Relaxed surfaces of Al2SbAs (Pmn21)

Miller indices refer to the conventional cell with roughly a = 4.2 Å, b = 14.4 Å, c = 6.9 Å. A slab's termination, or an adsorbate's site, needn't be the most stable one. Unless it was free, the lattice is the bulk crystal's, which may come from another functional.

A (010) slab (8 Al, 4 As and 4 Sb atoms), relaxed in r2SCAN+rVV10 with the first 8 atoms held:
16
Lattice="4.1643 0 0 0 6.8577 0 0 0 26.3249" pbc="T T F"
As 0 4.195 10.72
Al 0 6.728 10.652
As 2.082 0.766 11.721
Al 2.082 3.3 11.79
Al 2.082 6.697 14.007
As 2.082 4.217 14.073
Al 0 3.444 15.19
Sb 0 0.798 15.301
Sb 2.082 4.056 6.872
Al 2.082 6.469 7.761
As 0 0.816 8.34
Al 0 3.39 8.366
Sb 0 4.302 17.716
Al 0 0.129 17.91
Al 2.082 2.953 18.497
Sb 2.082 0.61 19.485

A (100) slab (24 Al, 12 As and 12 Sb atoms), relaxed in r2SCAN+rVV10:
48
Lattice="6.8577 0 0 0 14.4617 0 0 0 24.6908" pbc="T T F"
Sb 4.178 13.829 6.694
Sb 0.791 11.077 6.819
As 0.781 4.349 7.04
As 4.236 6.861 7.162
Al 6.608 13.379 7.499
Al 3.062 4.831 7.639
Al 3.197 11.613 7.699
Al 6.509 6.318 7.809
Al 3.494 0.506 9.002
Sb 0.859 0.695 9.109
Sb 4.285 3.062 9.138
Al 0.094 3.273 9.138
Al 6.765 10.103 9.136
As 0.829 7.814 9.337
Al 3.376 7.811 9.257
As 4.272 10.12 9.318
Sb 4.285 13.77 11.246
As 0.838 4.362 11.258
Al 3.327 4.39 11.276
As 4.253 6.694 11.305
Sb 0.851 11.331 11.296
Al 0.056 13.858 11.297
Al 6.788 6.674 11.357
Al 3.507 11.238 11.387
Al 0.079 3.224 13.304
Al 3.359 7.788 13.334
Al 3.485 0.604 13.393
Sb 0.856 0.691 13.444
Sb 4.28 3.131 13.394
As 0.824 7.767 13.386
As 4.267 10.1 13.433
Al 6.756 10.071 13.415
As 0.843 4.342 15.372
As 4.257 6.648 15.354
Al 6.805 6.651 15.434
Al 3.336 4.359 15.555
Al 3.523 11.189 15.553
Sb 0.856 11.399 15.553
Sb 4.288 13.767 15.581
Al 0.065 13.956 15.689
Al 3.08 8.144 16.882
Al 6.626 2.849 16.992
Al 6.491 9.63 17.052
Al 3.18 1.083 17.192
As 0.807 7.601 17.529
As 4.21 10.113 17.65
Sb 4.22 3.385 17.872
Sb 0.749 0.632 17.997

A (120) slab (24 Al, 12 As and 12 Sb atoms), relaxed in r2SCAN+rVV10:
48
Lattice="6.8577 0 0 0 16.6885 0 0 0 22.9487" pbc="T T F"
Sb 0.658 1.71 6.802
Sb 0.706 13.926 6.789
As 0.733 5.876 7.245
As 0.762 9.788 7.243
Al 3.055 1.584 7.65
Al 3.065 13.826 7.782
Al 2.989 5.944 7.915
Al 2.994 9.857 8.027
Al 0.176 16.157 8.187
Al 6.853 11.85 8.325
Sb 4.353 16.069 8.292
Al 0.203 3.8 8.441
Sb 4.348 3.755 8.394
Al 0.042 7.834 8.546
As 4.31 11.853 8.525
As 4.294 7.881 8.621
As 0.865 3.767 10.847
Sb 0.874 16.24 10.772
Al 3.509 16.161 10.843
Al 3.35 3.821 10.901
As 0.847 7.779 10.905
Al 3.529 11.821 10.914
Sb 0.864 11.914 10.851
Al 3.377 7.814 10.965
Al 0.1 1.75 12.034
As 4.276 5.792 12.044
Al 6.806 5.757 11.984
Al 6.778 9.751 12.048
Sb 4.293 1.657 12.098
As 4.294 9.804 12.102
Al 0.08 14.099 12.106
Sb 4.303 14.02 12.176
As 0.865 5.69 14.328
As 0.881 1.719 14.423
Al 3.471 5.737 14.403
Al 3.632 9.771 14.508
Al 3.424 1.721 14.624
Sb 0.919 9.816 14.555
Sb 0.924 14.191 14.656
Al 3.605 14.103 14.761
Al 6.423 3.714 14.922
Al 6.418 7.627 15.034
Al 6.494 16.434 15.166
Al 6.484 11.987 15.299
As 4.191 3.784 15.706
As 4.162 7.695 15.704
Sb 4.087 11.861 16.146
Sb 4.135 16.334 16.159

A (110) slab (24 Al, 12 As and 12 Sb atoms), relaxed in r2SCAN+rVV10:
48
Lattice="6.8577 0 0 0 15.0494 0 0 0 25.863" pbc="T T F"
As 0.78 5.327 7.07
Sb 0.655 1.216 7.627
Al 3.043 5.658 7.791
As 4.248 7.725 7.876
Al 6.524 7.018 8.344
Al 3.045 1.294 8.514
Sb 0.724 11.934 8.598
Al 0.19 3.612 8.752
Sb 4.331 3.575 8.751
Al 0.174 14.411 9.495
Al 3.08 12.044 9.627
Sb 4.351 14.354 9.642
Al 3.381 8.086 10.146
As 0.83 8.095 10.201
Al 6.774 10.377 10.602
As 4.274 10.301 10.842
As 0.849 4.206 11.093
Al 3.336 4.255 11.169
Al 6.801 6.409 11.807
As 4.268 6.455 11.806
Sb 0.867 0.068 11.985
Al 3.501 15.045 12.099
Al 0.091 2.513 12.711
Sb 4.289 2.417 12.823
Sb 0.86 10.904 13.04
Al 3.52 10.808 13.152
Al 0.072 13.326 13.764
Sb 4.296 13.253 13.878
As 0.839 6.866 14.057
Al 3.372 6.912 14.056
Al 6.765 9.066 14.694
As 4.278 9.115 14.769
As 0.845 3.02 15.021
Al 3.345 2.943 15.261
As 4.259 5.226 15.662
Al 6.81 5.235 15.717
Al 6.509 1.277 16.236
Sb 0.922 14.016 16.221
Al 3.603 13.959 16.367
Sb 0.902 9.746 17.112
Al 3.619 9.709 17.111
Sb 4.153 1.387 17.265
Al 6.474 12.027 17.349
Al 3.095 6.302 17.519
As 0.819 5.596 17.986
Al 6.472 7.663 18.072
Sb 4.084 12.105 18.236
As 4.209 7.994 18.793

A (160) slab (40 Al, 20 As and 20 Sb atoms), relaxed in r2SCAN+rVV10 with the first 16 atoms held:
80
Lattice="6.8577 0 0 0 28.8693 0 0 0 23.0553" pbc="T T F"
Al 6.697 17.633 11.332
Al 3.444 20.027 11.312
As 0.766 12.883 11.44
As 4.217 17.666 11.389
Sb 0.798 20.083 11.409
Sb 4.234 24.898 11.414
Al 3.3 12.918 11.499
Al 6.848 24.952 11.509
Al 3.419 27.38 11.547
Sb 4.227 3.38 11.647
Al 6.728 10.545 11.557
As 4.195 10.58 11.616
Sb 0.805 27.435 11.641
Al 0.015 3.436 11.743
As 0.788 5.797 11.666
Al 3.269 5.83 11.724
Sb 4.127 3.232 6.897
Sb 0.72 27.589 6.939
Sb 0.693 6.167 7.099
As 4.159 24.788 7.125
Sb 4.15 10.423 7.163
As 0.746 19.968 7.23
As 0.73 12.973 7.37
As 4.172 17.547 7.362
Al 6.407 25.384 7.707
Al 3.093 26.854 7.744
Al 6.494 3.882 7.77
Al 3.108 5.465 7.78
Al 3.031 19.584 7.927
Al 6.588 10.896 8.032
Al 3.038 12.626 7.98
Al 6.482 17.969 7.961
Al 6.704 21.171 9.176
Al 3.451 23.643 9.178
Al 3.442 2.303 9.309
As 4.212 21.257 9.267
Sb 0.784 23.674 9.278
Al 0.028 28.557 9.339
Sb 4.232 28.624 9.345
Al 6.74 14.036 9.414
As 0.779 16.368 9.392
Al 3.322 16.472 9.405
Sb 0.792 2.243 9.493
Al 3.303 9.531 9.544
As 4.199 14.132 9.508
Al 0.061 6.971 9.573
Sb 4.234 7.036 9.569
As 0.799 9.355 9.602
As 0.77 9.331 13.547
Al 6.731 13.932 13.511
As 4.228 14.109 13.453
Sb 0.805 16.427 13.486
Al 3.49 16.492 13.483
Al 3.311 9.427 13.641
Sb 4.22 21.22 13.562
Al 6.751 6.991 13.65
As 4.208 7.095 13.663
Al 0.013 21.16 13.746
Sb 0.803 23.709 13.71
Al 3.457 23.775 13.716
As 0.783 2.206 13.788
Sb 4.213 28.659 13.778
Al 3.275 2.292 13.88
Al 0.022 28.689 13.877
Al 3.159 12.567 15.023
Al 6.46 3.879 15.129
Al 3.053 5.494 15.094
Al 6.467 10.837 15.075
Al 6.537 17.998 15.275
Al 3.066 19.581 15.286
Al 6.522 25.479 15.311
Al 2.978 26.949 15.349
As 0.744 5.916 15.693
As 4.159 10.49 15.685
As 4.175 3.496 15.825
Sb 0.722 13.04 15.892
As 0.73 27.545 15.931
Sb 4.122 17.296 15.956
Sb 4.149 24.743 16.116
Sb 0.698 20.232 16.158
